Relaxed surfaces of W2Nb3Si3C (P63/mcm)

Miller indices refer to the conventional cell with roughly a = 7.5 Å, c = 5.2 Å. A slab's termination, or an adsorbate's site, needn't be the most stable one. Unless it was free, the lattice is the bulk crystal's, which may come from another functional.

A (10-10) slab (4 C, 12 Nb, 12 Si and 8 W atoms), relaxed in RPBE:
36
Lattice="5.3296 0 0 0 7.4963 0 0 0 26.5617" pbc="T T F"
Si 1.332 2.121 7.364
Si 3.997 5.376 7.364
W 0 0 7.969
W 2.665 0 7.969
Nb 3.997 2.823 8.45
Nb 1.332 4.674 8.45
C 0 3.748 9.989
C 2.665 3.748 9.989
Si 3.997 0.673 10.052
Nb 1.332 2.004 10.066
Nb 3.997 5.492 10.066
Si 1.332 6.823 10.052
Nb 3.997 2.864 11.519
Nb 1.332 4.633 11.519
W 0 0 12.21
W 2.665 0 12.21
Si 1.332 2.223 12.687
Si 3.997 5.273 12.687
Si 3.997 1.525 13.875
Si 1.332 5.971 13.875
W 0 3.748 14.351
W 2.665 3.748 14.351
Nb 1.332 0.885 15.042
Nb 3.997 6.612 15.042
Nb 3.997 1.744 16.495
Si 1.332 3.075 16.509
Si 3.997 4.421 16.509
Nb 1.332 5.753 16.495
C 0 0 16.572
C 2.665 0 16.572
Nb 1.332 0.925 18.112
Nb 3.997 6.571 18.112
W 0 3.748 18.593
W 2.665 3.748 18.593
Si 3.997 1.627 19.198
Si 1.332 5.869 19.198

A (10-10) slab with CO added as an adsorbate (5 C, 12 Nb, 1 O, 12 Si and 8 W atoms), relaxed in RPBE with the first 24 atoms held:
38
Lattice="5.3296 0 0 0 7.4963 0 0 0 26.5617" pbc="T T F"
Si 1.332 2.121 6.114
Si 3.997 5.376 6.114
W 0 0 6.719
W 2.665 0 6.719
Nb 3.997 2.823 7.2
Nb 1.332 4.674 7.2
C 0 3.748 8.739
C 2.665 3.748 8.739
Si 3.997 0.673 8.802
Nb 1.332 2.004 8.816
Nb 3.997 5.492 8.816
Si 1.332 6.823 8.802
Nb 3.997 2.864 10.269
Nb 1.332 4.633 10.269
W 0 0 10.96
W 2.665 0 10.96
Si 1.332 2.223 11.437
Si 3.997 5.273 11.437
Si 3.997 1.525 12.625
Si 1.332 5.971 12.625
W 0 3.748 13.101
W 2.665 3.748 13.101
Nb 1.332 0.885 13.792
Nb 3.997 6.612 13.792
C 2.666 0 15.333
Nb 3.985 1.759 15.253
Si 1.304 3.074 15.265
Si 4.028 4.423 15.262
Nb 1.347 5.738 15.254
C 0 7.495 15.316
Nb 1.312 0.906 16.856
Nb 4.02 6.584 16.86
W 5.327 3.748 17.341
W 2.659 3.741 17.473
Si 4.037 1.579 17.925
Si 1.298 5.916 17.923
C 2.563 3.673 19.491
O 2.512 3.636 20.655

A (10-10) slab with CO added as an adsorbate (5 C, 12 Nb, 1 O, 12 Si and 8 W atoms), relaxed in RPBE with the first 24 atoms held:
38
Lattice="5.3296 0 0 0 7.4963 0 0 0 26.5617" pbc="T T F"
Si 1.332 2.121 6.114
Si 3.997 5.376 6.114
W 0 0 6.719
W 2.665 0 6.719
Nb 3.997 2.823 7.2
Nb 1.332 4.674 7.2
C 0 3.748 8.739
C 2.665 3.748 8.739
Si 3.997 0.673 8.802
Nb 1.332 2.004 8.816
Nb 3.997 5.492 8.816
Si 1.332 6.823 8.802
Nb 3.997 2.864 10.269
Nb 1.332 4.633 10.269
W 0 0 10.96
W 2.665 0 10.96
Si 1.332 2.223 11.437
Si 3.997 5.273 11.437
Si 3.997 1.525 12.625
Si 1.332 5.971 12.625
W 0 3.748 13.101
W 2.665 3.748 13.101
Nb 1.332 0.885 13.792
Nb 3.997 6.612 13.792
Nb 3.997 1.751 15.239
Nb 1.332 5.743 15.232
Si 1.332 3.074 15.277
Si 3.997 4.415 15.27
C 2.672 7.485 15.315
C 5.322 7.485 15.315
Nb 1.332 0.876 16.841
Nb 3.997 6.557 16.862
W 2.671 3.682 17.4
W 5.324 3.682 17.4
Si 3.997 1.537 17.948
Si 1.332 5.892 17.885
C 1.332 2.938 18.971
O 1.332 2.586 20.11
